Relaxed surfaces of UNi4In (F-43m)

Miller indices refer to the conventional cell with roughly a = 7.0 Å. A slab's termination, or an adsorbate's site, needn't be the most stable one. Unless it was free, the lattice is the bulk crystal's, which may come from another functional.

A (110) slab (4 In, 16 Ni and 4 U atoms), relaxed in RPBE:
24
Lattice="5.0239 0 0 0 7.1154 0 0 0 25.4837" pbc="T T F"
Ni 0 2.978 8.171
In 0 5.631 8.376
U 2.512 3.536 9.047
Ni 1.259 0.87 9.151
Ni 3.765 0.87 9.151
Ni 2.512 5.994 9.977
Ni 0 2.534 10.49
U 0 6.965 11.307
Ni 1.255 4.388 11.524
Ni 3.769 4.388 11.524
In 2.512 1.746 11.56
Ni 2.512 6.287 12.547
Ni 0 2.729 12.934
In 0 5.304 13.922
Ni 1.257 0.83 13.958
Ni 3.767 0.83 13.958
U 2.512 3.408 14.175
Ni 2.512 6.092 14.992
Ni 0 2.436 15.505
Ni 1.253 4.428 16.331
Ni 3.771 4.428 16.331
U 0 7.094 16.435
In 2.512 2.074 17.105
Ni 2.512 6.536 17.31

A (110) slab with H added as an adsorbate (1 H, 4 In, 16 Ni and 4 U atoms, net moment 0.2 μB), relaxed in RPBE with the first 17 atoms held:
25
Lattice="5.0239 0 0 0 7.1154 0 0 0 25.4837" pbc="T T F"
Ni 0 2.978 6.921
In 0 5.631 7.126
U 2.512 3.536 7.797
Ni 1.259 0.87 7.901
Ni 3.765 0.87 7.901
Ni 2.512 5.994 8.727
Ni 0 2.534 9.24
U 0 6.965 10.057
In 2.512 1.746 10.31
Ni 1.255 4.388 10.274
Ni 3.769 4.388 10.274
Ni 2.512 6.287 11.297
Ni 0 2.729 11.684
Ni 1.257 0.83 12.708
Ni 3.767 0.83 12.708
In 0 5.304 12.672
U 2.512 3.408 12.925
Ni 2.512 6.074 13.739
Ni 0 2.438 14.225
Ni 1.244 4.461 15.145
Ni 3.78 4.461 15.145
U 0 0.019 15.197
In 2.512 2.108 15.848
Ni 2.512 6.56 16.059
H 0 5.016 16.182

A (110) slab with H added as an adsorbate (1 H, 4 In, 16 Ni and 4 U atoms), relaxed in RPBE with the first 17 atoms held:
25
Lattice="5.0239 0 0 0 7.1154 0 0 0 25.4837" pbc="T T F"
Ni 0 2.978 6.921
In 0 5.631 7.126
U 2.512 3.536 7.797
Ni 1.259 0.87 7.901
Ni 3.765 0.87 7.901
Ni 2.512 5.994 8.727
Ni 0 2.534 9.24
U 0 6.965 10.057
In 2.512 1.746 10.31
Ni 1.255 4.388 10.274
Ni 3.769 4.388 10.274
Ni 2.512 6.287 11.297
Ni 0 2.729 11.684
Ni 1.257 0.83 12.708
Ni 3.767 0.83 12.708
In 0 5.304 12.672
U 2.512 3.408 12.925
Ni 2.512 6.076 13.746
Ni 0 2.447 14.272
Ni 1.269 4.454 15.159
Ni 3.755 4.454 15.159
U 0 7.061 15.192
H 0 3.485 15.669
In 2.512 2.04 15.844
Ni 2.512 6.54 16.076

A (110) slab with H added as an adsorbate (1 H, 4 In, 16 Ni and 4 U atoms, net moment 0.3 μB), relaxed in RPBE with the first 17 atoms held:
25
Lattice="5.0239 0 0 0 7.1154 0 0 0 25.4837" pbc="T T F"
Ni 0 2.978 6.921
In 0 5.631 7.126
U 2.512 3.536 7.797
Ni 1.259 0.87 7.901
Ni 3.765 0.87 7.901
Ni 2.512 5.994 8.727
Ni 0 2.534 9.24
U 0 6.965 10.057
In 2.512 1.746 10.31
Ni 1.255 4.388 10.274
Ni 3.769 4.388 10.274
Ni 2.512 6.287 11.297
Ni 0 2.729 11.684
Ni 1.257 0.83 12.708
Ni 3.767 0.83 12.708
In 0 5.304 12.672
U 2.512 3.408 12.925
Ni 2.513 6.09 13.747
Ni 0.02 2.437 14.241
Ni 3.713 4.37 15.041
Ni 1.167 4.47 15.174
U 4.972 7.103 15.184
In 2.449 2.053 15.829
Ni 2.335 6.511 16.085
H 1.003 5.519 16.562

A (110) slab with CO added as an adsorbate (1 C, 4 In, 16 Ni, 1 O and 4 U atoms, net moment 0.2 μB), relaxed in RPBE with the first 17 atoms held:
26
Lattice="5.0239 0 0 0 7.1154 0 0 0 25.4837" pbc="T T F"
Ni 0 2.978 6.921
In 0 5.631 7.126
U 2.512 3.536 7.797
Ni 1.259 0.87 7.901
Ni 3.765 0.87 7.901
Ni 2.512 5.994 8.727
Ni 0 2.534 9.24
U 0 6.965 10.057
In 2.512 1.746 10.31
Ni 1.255 4.388 10.274
Ni 3.769 4.388 10.274
Ni 2.512 6.287 11.297
Ni 0 2.729 11.684
Ni 1.257 0.83 12.708
Ni 3.767 0.83 12.708
In 0 5.304 12.672
U 2.512 3.408 12.925
Ni 2.513 6.183 13.865
Ni 5.021 2.369 14.282
Ni 1.247 4.377 15.043
Ni 3.776 4.38 15.044
U 5.023 7.029 15.216
In 2.512 1.949 15.703
Ni 2.5 6.337 16.248
C 2.469 6.196 18.009
O 2.447 6.118 19.168
